Relaxed crystal structures

Zr3InN (Cmcm), relaxed in r2SCAN:
{"group": "Cmcm", "cell": {"a": 3.383, "b": 11.929, "c": 9.19}, "sites": [["Zr", "4c", 0, 0.0368, 0.25], ["Zr", "8f", 0, 0.3789, 0.0371], ["In", "4c", 0, 0.7476, 0.25], ["N", "4a", 0, 0, 0]]}

Sr4In2N (I41/amd), relaxed in r2SCAN:
{"group": "I4_1/amd", "origin": 2, "cell": {"a": 5.24, "c": 30.632}, "sites": [["Sr", "8e", 0, 0.25, 0.1252], ["Sr", "8e", 0, 0.25, 0.7929], ["In", "8e", 0, 0.25, 0.2839], ["N", "4a", 0, 0.75, 0.125]]}

Ba4In2N (I41/amd), relaxed in r2SCAN:
{"group": "I4_1/amd", "origin": 2, "cell": {"a": 5.559, "c": 31.433}, "sites": [["Ba", "8e", 0, 0.25, 0.1333], ["Ba", "8e", 0, 0.25, 0.792], ["In", "8e", 0, 0.25, 0.2836], ["N", "4a", 0, 0.75, 0.125]]}

InHf3N2 (P63/mmc), relaxed in r2SCAN:
{"group": "P6_3/mmc", "cell": {"a": 3.2, "c": 20.226}, "sites": [["In", "2b", 0, 0, 0.25], ["Hf", "2a", 0, 0, 0], ["Hf", "4f", "1/3", "2/3", 0.1287], ["N", "4f", "1/3", "2/3", 0.5633]]}

InHf3N2 (P-6m2), relaxed in r2SCAN:
{"group": "P-6m2", "cell": {"a": 3.195, "c": 10.154}, "sites": [["Hf", "1a", 0, 0, 0], ["In", "1b", 0, 0, 0.5], ["Hf", "2h", "1/3", "2/3", 0.2578], ["N", "2i", "2/3", "1/3", 0.1355]]}
